Relaxed structures from a DFT study of B2H6 adsorbed on bare β-Ga2O3(010)

They can include metastable forms and reference structures, such as a clean host or a free molecule. Learned potentials proposed many of the starting structures, and made any amorphous part.

A slab (B2Ga48H6O72), relaxed in r2SCAN+rVV10 with the first 40 atoms held:
128
Lattice="11.595 0 0 -2.9132 11.8541 0 0 0 29" pbc="T T F"
O 1.456 0.069 5.014
O 7.253 0.069 5.014
O 1.499 3.641 5.036
O 7.296 3.641 5.036
O 4.134 3.983 5
O 9.931 3.983 5
O -1.263 7.878 5.001
O 4.535 7.878 5.001
O 1.372 8.219 5.035
O 7.17 8.219 5.035
O 1.415 11.791 5.014
O 7.213 11.791 5.014
Ga 1.415 1.8 5.404
Ga 7.213 1.8 5.404
Ga -0.049 4.481 5.366
Ga 5.748 4.481 5.366
Ga 2.92 7.38 5.366
Ga 8.718 7.38 5.366
Ga 1.456 10.06 5.404
Ga 7.253 10.06 5.404
Ga 4.34 0.983 6.488
Ga 10.137 0.983 6.488
Ga 3.006 4.064 6.47
Ga 8.803 4.064 6.47
Ga -0.135 7.796 6.471
Ga 5.663 7.796 6.471
Ga -1.469 10.877 6.488
Ga 4.329 10.877 6.488
O 0.099 5.854 6.574
O 5.896 5.854 6.574
O 2.772 6.006 6.574
O 8.57 6.006 6.574
O 0.068 2.008 6.723
O 5.866 2.008 6.723
O 2.818 2.07 6.684
O 8.616 2.07 6.684
O 0.053 9.79 6.684
O 5.85 9.79 6.684
O 2.803 9.852 6.723
O 8.6 9.852 6.723
O 4.292 0.013 8.102
O 7.292 0 8.089
O 10.088 0.005 8.089
O 1.564 3.875 8.125
O 7.356 3.878 8.125
O 4.188 4.075 8.055
O 9.982 4.067 8.059
O -1.314 7.79 8.053
O 4.483 7.793 8.06
O 1.311 7.985 8.127
O 7.108 7.984 8.128
O -1.421 11.845 8.099
Ga 1.33 1.9 8.246
Ga 7.122 1.907 8.24
Ga 0.008 4.912 8.191
Ga 5.806 4.925 8.196
Ga 2.864 6.943 8.192
Ga 8.662 6.942 8.191
Ga 1.545 9.96 8.246
Ga 7.343 9.953 8.245
Ga 3.006 4.029 9.545
Ga -0.13 7.828 9.54
Ga 4.321 1.015 9.628
Ga 10.124 1.011 9.602
Ga 8.798 4.023 9.551
Ga 5.663 7.843 9.554
Ga -1.448 10.838 9.621
Ga 4.349 10.852 9.604
O 0.143 1.869 9.738
O 5.944 1.86 9.732
O 8.565 2.049 9.672
O 2.768 2.057 9.672
O 0.047 5.922 9.7
O 2.833 5.936 9.704
O 5.836 5.938 9.707
O 8.628 5.928 9.698
O 0.11 9.803 9.676
O 5.899 9.806 9.67
O 2.729 10.001 9.745
O 8.524 9.997 9.739
O -1.392 7.903 11.039
O 1.514 3.863 11.119
O 4.263 3.948 11.051
O 7.325 3.874 11.096
O 10.067 3.92 11.073
O 4.399 7.949 11.087
O 1.369 7.997 11.123
O 7.16 8.003 11.12
O 4.231 0.077 11.25
O 10.026 0.078 11.223
O -1.35 11.798 11.22
O 4.434 11.776 11.23
Ga 1.338 1.879 11.322
Ga 7.122 1.875 11.308
Ga -0.005 4.95 11.304
Ga 5.795 4.947 11.304
Ga 2.882 6.901 11.311
Ga 8.673 6.903 11.299
Ga 1.535 9.985 11.318
Ga 7.372 9.991 11.334
Ga 10.185 1.461 12.419
Ga 2.937 4.128 12.383
Ga 8.718 4.135 12.388
Ga -0.071 7.717 12.365
Ga 5.757 7.723 12.394
Ga 4.281 10.388 12.422
Ga 4.395 1.4 12.516
Ga -1.504 10.536 12.538
O 0.01 9.545 12.734
O 0.216 1.908 12.808
O 5.997 2.024 12.756
O 2.851 2.299 12.761
O 8.642 2.3 12.767
O 2.879 5.857 12.787
O 8.672 5.865 12.78
O -0.001 5.993 12.781
O 5.802 5.993 12.78
O 5.827 9.558 12.781
O 8.489 9.921 12.803
O 2.642 9.98 12.832
H -0.959 11.721 14.034
H 4.567 0.772 14.447
H 0.847 10.708 14.396
B -0.313 11.116 14.877
B 1.272 11.71 15.126
H -0.813 10.25 15.507
H 3.045 0.212 15.684
H 2.002 11.293 15.959

A slab (B2Ga48H6O72), relaxed in r2SCAN+rVV10 with the first 40 atoms held:
128
Lattice="11.595 0 0 -2.9132 11.8541 0 0 0 29" pbc="T T F"
O 1.456 0.069 5.014
O 7.253 0.069 5.014
O 1.499 3.641 5.036
O 7.296 3.641 5.036
O 4.134 3.983 5
O 9.931 3.983 5
O -1.263 7.878 5.001
O 4.535 7.878 5.001
O 1.372 8.219 5.035
O 7.17 8.219 5.035
O 1.415 11.791 5.014
O 7.213 11.791 5.014
Ga 1.415 1.8 5.404
Ga 7.213 1.8 5.404
Ga -0.049 4.481 5.366
Ga 5.748 4.481 5.366
Ga 2.92 7.38 5.366
Ga 8.718 7.38 5.366
Ga 1.456 10.06 5.404
Ga 7.253 10.06 5.404
Ga 4.34 0.983 6.488
Ga 10.137 0.983 6.488
Ga 3.006 4.064 6.47
Ga 8.803 4.064 6.47
Ga -0.135 7.796 6.471
Ga 5.663 7.796 6.471
Ga -1.469 10.877 6.488
Ga 4.329 10.877 6.488
O 0.099 5.854 6.574
O 5.896 5.854 6.574
O 2.772 6.006 6.574
O 8.57 6.006 6.574
O 0.068 2.008 6.723
O 5.866 2.008 6.723
O 2.818 2.07 6.684
O 8.616 2.07 6.684
O 0.053 9.79 6.684
O 5.85 9.79 6.684
O 2.803 9.852 6.723
O 8.6 9.852 6.723
O 4.292 0.012 8.098
O 7.292 0.001 8.088
O 10.087 0.005 8.088
O 1.561 3.876 8.127
O 7.357 3.878 8.127
O 4.185 4.072 8.055
O 9.982 4.069 8.059
O -1.315 7.787 8.056
O 4.484 7.792 8.059
O 1.309 7.984 8.126
O 7.109 7.982 8.127
O -1.421 11.848 8.098
Ga 1.327 1.902 8.246
Ga 7.123 1.908 8.244
Ga 0.007 4.917 8.193
Ga 5.804 4.921 8.193
Ga 2.864 6.944 8.192
Ga 8.661 6.938 8.194
Ga 1.543 9.958 8.245
Ga 7.343 9.953 8.243
Ga 3.002 4.03 9.544
Ga -0.132 7.83 9.546
Ga 4.319 1.019 9.618
Ga 10.12 1.009 9.601
Ga 8.801 4.02 9.552
Ga 5.666 7.839 9.552
Ga -1.449 10.844 9.621
Ga 4.346 10.851 9.601
O 0.141 1.865 9.74
O 5.942 1.861 9.736
O 2.764 2.057 9.675
O 8.567 2.053 9.671
O 0.041 5.922 9.706
O 2.829 5.938 9.705
O 5.836 5.933 9.703
O 8.63 5.926 9.705
O 0.106 9.803 9.675
O 5.9 9.808 9.671
O 2.73 9.993 9.738
O 8.524 10 9.735
O 4.261 3.946 11.049
O 1.51 3.863 11.12
O 7.309 3.865 11.109
O 10.062 3.919 11.081
O -1.389 7.915 11.052
O 4.402 7.94 11.08
O 1.361 7.997 11.121
O 7.153 7.993 11.105
O 4.226 0.064 11.224
O 10.03 0.081 11.227
O -1.358 11.792 11.232
O 4.437 11.78 11.225
Ga 1.328 1.878 11.324
Ga 7.099 1.873 11.328
Ga -0.009 4.953 11.312
Ga 5.789 4.952 11.301
Ga 2.88 6.906 11.311
Ga 8.676 6.91 11.303
Ga 1.542 9.981 11.321
Ga 7.36 9.986 11.323
Ga 10.172 1.475 12.411
Ga 2.938 4.129 12.377
Ga 8.707 4.139 12.39
Ga -0.064 7.731 12.382
Ga 5.757 7.722 12.39
Ga 4.291 10.389 12.412
Ga 4.372 1.359 12.515
Ga -1.505 10.482 12.51
O 0.2 1.934 12.807
O 5.974 1.973 12.786
O 2.849 2.302 12.771
O 8.627 2.303 12.773
O 2.875 5.857 12.784
O 8.668 5.869 12.782
O -0.004 6.002 12.786
O 5.798 5.992 12.782
O 0.025 9.558 12.777
O 5.836 9.558 12.772
O 2.668 9.933 12.806
O 8.487 9.868 12.778
H 4.243 0.067 14.004
H -1.517 11.719 14.055
H 2.715 1.058 15.016
B 3.687 0.175 15.071
B -0.934 11.826 15.103
H 0.041 10.946 15.203
H 4.341 0.353 16.04
H -1.573 11.835 16.098

A slab (B2Ga48H6O72), relaxed in r2SCAN+rVV10 with the first 40 atoms held:
128
Lattice="11.595 0 0 -2.9132 11.8541 0 0 0 29" pbc="T T F"
O 1.456 0.069 5.014
O 7.253 0.069 5.014
O 1.499 3.641 5.036
O 7.296 3.641 5.036
O 4.134 3.983 5
O 9.931 3.983 5
O -1.263 7.878 5.001
O 4.535 7.878 5.001
O 1.372 8.219 5.035
O 7.17 8.219 5.035
O 1.415 11.791 5.014
O 7.213 11.791 5.014
Ga 1.415 1.8 5.404
Ga 7.213 1.8 5.404
Ga -0.049 4.481 5.366
Ga 5.748 4.481 5.366
Ga 2.92 7.38 5.366
Ga 8.718 7.38 5.366
Ga 1.456 10.06 5.404
Ga 7.253 10.06 5.404
Ga 4.34 0.983 6.488
Ga 10.137 0.983 6.488
Ga 3.006 4.064 6.47
Ga 8.803 4.064 6.47
Ga -0.135 7.796 6.471
Ga 5.663 7.796 6.471
Ga -1.469 10.877 6.488
Ga 4.329 10.877 6.488
O 0.099 5.854 6.574
O 5.896 5.854 6.574
O 2.772 6.006 6.574
O 8.57 6.006 6.574
O 0.068 2.008 6.723
O 5.866 2.008 6.723
O 2.818 2.07 6.684
O 8.616 2.07 6.684
O 0.053 9.79 6.684
O 5.85 9.79 6.684
O 2.803 9.852 6.723
O 8.6 9.852 6.723
O 4.292 0.01 8.096
O 7.29 0.002 8.088
O 10.088 0.004 8.088
O 1.562 3.878 8.125
O 7.355 3.879 8.13
O 4.186 4.075 8.056
O 9.982 4.071 8.059
O -1.317 7.786 8.057
O 4.483 7.79 8.059
O 1.308 7.982 8.125
O 7.11 7.982 8.13
O -1.42 11.849 8.096
Ga 1.327 1.903 8.245
Ga 7.122 1.908 8.247
Ga 0.007 4.917 8.193
Ga 5.804 4.925 8.196
Ga 2.863 6.943 8.192
Ga 8.661 6.934 8.196
Ga 1.544 9.957 8.244
Ga 7.345 9.952 8.247
Ga 3.002 4.03 9.545
Ga -0.133 7.829 9.545
Ga 4.317 1.018 9.614
Ga 10.117 1.012 9.599
Ga 8.801 4.016 9.551
Ga 5.664 7.844 9.551
Ga -1.446 10.842 9.615
Ga 4.349 10.849 9.599
O 0.138 1.87 9.736
O 5.939 1.86 9.741
O 2.765 2.061 9.671
O 8.566 2.055 9.667
O 0.038 5.922 9.707
O 2.831 5.938 9.706
O 5.839 5.939 9.707
O 8.627 5.922 9.708
O 0.106 9.799 9.673
O 5.9 9.805 9.668
O 2.735 9.987 9.733
O 8.527 9.999 9.741
O 1.506 3.865 11.119
O 4.259 3.948 11.054
O 7.295 3.854 11.123
O 10.057 3.917 11.082
O -1.389 7.914 11.056
O 4.408 7.942 11.083
O 1.365 7.996 11.122
O 7.17 8.006 11.124
O 4.223 0.056 11.213
O 10.026 0.079 11.222
O -1.352 11.801 11.216
O 4.437 11.78 11.222
Ga 1.318 1.883 11.322
Ga 7.082 1.866 11.342
Ga -0.015 4.951 11.312
Ga 5.785 4.957 11.306
Ga 2.885 6.906 11.312
Ga 8.68 6.903 11.306
Ga 1.554 9.976 11.316
Ga 7.379 9.994 11.34
Ga 10.165 1.464 12.417
Ga 2.931 4.13 12.38
Ga 8.702 4.131 12.392
Ga -0.061 7.726 12.381
Ga 5.763 7.729 12.392
Ga 4.297 10.396 12.418
Ga 4.346 1.346 12.511
Ga -1.482 10.505 12.507
O 0.194 1.926 12.805
O 5.958 1.924 12.809
O 2.836 2.305 12.767
O 8.618 2.294 12.773
O 2.875 5.859 12.786
O 8.668 5.861 12.784
O -0.005 5.998 12.786
O 5.799 5.999 12.784
O 0.03 9.552 12.777
O 5.844 9.566 12.774
O 2.673 9.934 12.804
O 8.502 9.932 12.809
H 3.992 0.028 13.993
H -1.03 11.83 13.993
B 0.027 11.774 14.573
H 0.133 10.696 15.288
H 2.86 0.804 15.525
B 0.043 11.57 16.291
H -0.997 11.416 16.838
H 1.088 11.592 16.849

A slab (B2Ga48H6O72), relaxed in r2SCAN+rVV10 with the first 40 atoms held:
128
Lattice="11.595 0 0 -2.9132 11.8541 0 0 0 29" pbc="T T F"
O 1.456 0.069 5.014
O 7.253 0.069 5.014
O 1.499 3.641 5.036
O 7.296 3.641 5.036
O 4.134 3.983 5
O 9.931 3.983 5
O -1.263 7.878 5.001
O 4.535 7.878 5.001
O 1.372 8.219 5.035
O 7.17 8.219 5.035
O 1.415 11.791 5.014
O 7.213 11.791 5.014
Ga 1.415 1.8 5.404
Ga 7.213 1.8 5.404
Ga -0.049 4.481 5.366
Ga 5.748 4.481 5.366
Ga 2.92 7.38 5.366
Ga 8.718 7.38 5.366
Ga 1.456 10.06 5.404
Ga 7.253 10.06 5.404
Ga 4.34 0.983 6.488
Ga 10.137 0.983 6.488
Ga 3.006 4.064 6.47
Ga 8.803 4.064 6.47
Ga -0.135 7.796 6.471
Ga 5.663 7.796 6.471
Ga -1.469 10.877 6.488
Ga 4.329 10.877 6.488
O 0.099 5.854 6.574
O 5.896 5.854 6.574
O 2.772 6.006 6.574
O 8.57 6.006 6.574
O 0.068 2.008 6.723
O 5.866 2.008 6.723
O 2.818 2.07 6.684
O 8.616 2.07 6.684
O 0.053 9.79 6.684
O 5.85 9.79 6.684
O 2.803 9.852 6.723
O 8.6 9.852 6.723
O -1.331 7.796 8.044
O 4.478 7.795 8.046
O 1.502 0 8.086
O 4.293 0.011 8.108
O 10.09 0.012 8.093
O 1.554 3.874 8.13
O 7.365 3.876 8.117
O 4.18 4.068 8.05
O 9.99 4.078 8.058
O 1.308 7.991 8.14
O 7.105 7.985 8.113
O 4.365 11.831 8.121
Ga 1.322 1.906 8.248
Ga 7.128 1.888 8.247
Ga 0.011 4.928 8.2
Ga 5.806 4.904 8.186
Ga 2.866 6.944 8.19
Ga 8.646 6.934 8.191
Ga 1.561 9.964 8.243
Ga 7.335 9.96 8.244
Ga 3.003 4.018 9.543
Ga 8.8 4.024 9.543
Ga -0.162 7.844 9.519
Ga 5.669 7.833 9.532
Ga 4.323 1.02 9.633
Ga 10.108 1.012 9.614
Ga -1.453 10.853 9.597
O 0.145 1.842 9.745
O 5.923 1.899 9.726
O 2.766 2.048 9.676
O 8.567 2.068 9.657
O 0.039 5.95 9.714
O 2.798 5.922 9.687
O 5.852 5.927 9.681
O 8.654 5.935 9.707
O 0.108 9.797 9.679
O 5.909 9.809 9.658
O 8.525 10.009 9.739
Ga 4.363 10.847 9.68
O 2.736 9.995 9.76
O 4.254 3.977 11.048
O 4.4 7.885 11.015
O 1.504 3.861 11.106
O 7.295 3.886 11.115
O 10.056 3.924 11.072
O -1.374 7.951 11.069
O 7.163 7.988 11.076
O 4.25 0.043 11.247
O 10.003 0.088 11.245
O 1.445 8.04 11.203
O -1.335 11.772 11.224
O 4.394 11.851 11.236
Ga 1.321 1.869 11.336
Ga 7.052 1.919 11.329
Ga -0.011 4.939 11.304
Ga 5.78 4.988 11.302
Ga 2.909 6.858 11.297
Ga 8.676 6.924 11.303
Ga 1.565 9.994 11.277
Ga 7.326 9.981 11.327
Ga 5.721 7.772 12.344
Ga 10.149 1.488 12.433
Ga 2.928 4.114 12.377
Ga 8.704 4.157 12.388
Ga -0.026 7.705 12.363
Ga -1.499 10.38 12.395
Ga 4.338 1.323 12.579
O 5.83 9.589 12.626
O 2.819 2.287 12.725
O 0.183 1.938 12.799
O 5.931 1.982 12.798
O 8.609 2.334 12.777
O 2.861 5.842 12.79
O 8.687 5.886 12.78
O 0.001 5.988 12.779
O 5.793 6.045 12.77
O 0.078 9.561 12.75
O 8.496 9.866 12.78
Ga 4.618 10.948 12.829
O 2.816 10.124 12.905
H 3.789 0.301 14.098
H 4.843 11.769 14.107
B 2.477 10.145 14.236
H 1.13 10.228 14.482
H 2.666 11.463 14.824
B 1.414 11.396 14.895
H 2.962 9.403 15.038
H 1.064 11.498 16.022

A slab (B2Ga48H6O72), relaxed in r2SCAN+rVV10 with the first 40 atoms held:
128
Lattice="11.595 0 0 -2.9132 11.8541 0 0 0 29" pbc="T T F"
O 1.456 0.069 5.014
O 7.253 0.069 5.014
O 1.499 3.641 5.036
O 7.296 3.641 5.036
O 4.134 3.983 5
O 9.931 3.983 5
O -1.263 7.878 5.001
O 4.535 7.878 5.001
O 1.372 8.219 5.035
O 7.17 8.219 5.035
O 1.415 11.791 5.014
O 7.213 11.791 5.014
Ga 1.415 1.8 5.404
Ga 7.213 1.8 5.404
Ga -0.049 4.481 5.366
Ga 5.748 4.481 5.366
Ga 2.92 7.38 5.366
Ga 8.718 7.38 5.366
Ga 1.456 10.06 5.404
Ga 7.253 10.06 5.404
Ga 4.34 0.983 6.488
Ga 10.137 0.983 6.488
Ga 3.006 4.064 6.47
Ga 8.803 4.064 6.47
Ga -0.135 7.796 6.471
Ga 5.663 7.796 6.471
Ga -1.469 10.877 6.488
Ga 4.329 10.877 6.488
O 0.099 5.854 6.574
O 5.896 5.854 6.574
O 2.772 6.006 6.574
O 8.57 6.006 6.574
O 0.068 2.008 6.723
O 5.866 2.008 6.723
O 2.818 2.07 6.684
O 8.616 2.07 6.684
O 0.053 9.79 6.684
O 5.85 9.79 6.684
O 2.803 9.852 6.723
O 8.6 9.852 6.723
O 9.979 4.075 8.049
O -1.325 7.753 8.047
O 4.288 0.035 8.116
O 7.274 0.03 8.059
O 10.087 0 8.092
O 1.584 3.886 8.138
O 4.186 4.098 8.105
O 4.497 7.767 8.066
O 1.294 7.962 8.088
O 7.132 7.971 8.146
O -1.421 11.852 8.101
Ga 1.342 1.911 8.206
O 7.335 3.89 8.166
Ga 0.018 4.895 8.182
Ga 5.795 4.97 8.233
Ga 2.859 6.949 8.182
Ga 8.66 6.902 8.206
Ga 1.52 9.967 8.207
Ga 7.089 1.927 8.267
Ga 7.358 9.953 8.272
Ga -0.135 7.778 9.515
Ga 5.691 7.893 9.547
Ga 4.334 10.822 9.517
Ga 10.075 0.983 9.617
O 0.065 1.937 9.642
Ga 8.83 3.983 9.552
Ga 3.025 4.066 9.637
O 0.089 9.755 9.606
O 5.878 9.791 9.578
Ga -1.424 10.845 9.636
Ga 4.292 1.041 9.669
O 2.741 2.092 9.693
O 8.551 2.054 9.674
O 0.076 5.876 9.708
O 8.596 5.877 9.714
O 2.889 5.989 9.722
O 2.755 9.889 9.662
O 5.919 1.864 9.769
O 5.821 5.988 9.777
O 8.545 10.02 9.772
O -1.374 7.846 11.009
Ga 1.225 1.921 11.127
O 10.074 3.909 11.095
O 1.376 7.974 11.062
O 4.473 11.707 11.145
O 1.282 11.772 11.107
O 1.585 0.045 11.154
O 7.242 3.78 11.235
O 1.576 3.857 11.23
O 4.202 4.003 11.182
O 7.28 8.075 11.198
O 4.423 8.191 11.221
Ga 1.475 9.888 11.154
O 10.089 0.08 11.261
Ga 0.021 4.941 11.339
Ga 8.711 6.849 11.311
Ga 2.949 6.996 11.286
Ga 7.01 1.802 11.39
Ga 5.773 4.941 11.363
Ga 7.665 10.037 11.506
Ga 4.402 10.201 12.224
Ga 8.713 4.079 12.415
Ga -0.07 7.74 12.357
Ga 5.889 7.766 12.447
Ga 10.252 1.45 12.48
Ga 2.967 4.3 12.622
O 0.111 9.553 12.621
Ga -1.165 10.888 12.718
Ga 4.849 0.224 12.806
O 5.889 1.644 12.841
O 0.323 1.927 12.757
O 8.688 2.254 12.83
O 8.652 5.816 12.788
O -0.013 6.016 12.788
O 5.795 6.042 12.797
O 2.878 6.076 12.788
O 2.679 10.295 12.762
O 5.974 9.592 12.868
O 8.809 10.165 12.915
O 3.109 0.167 13.664
H 2.967 3.26 13.738
B 2.918 0.762 14.907
H 1.762 1.481 14.964
H -2.292 11.663 15.082
H 3.801 1.393 15.397
B 1.377 0.498 15.701
H -0.428 11.732 15.869
H 1.102 0.969 16.755
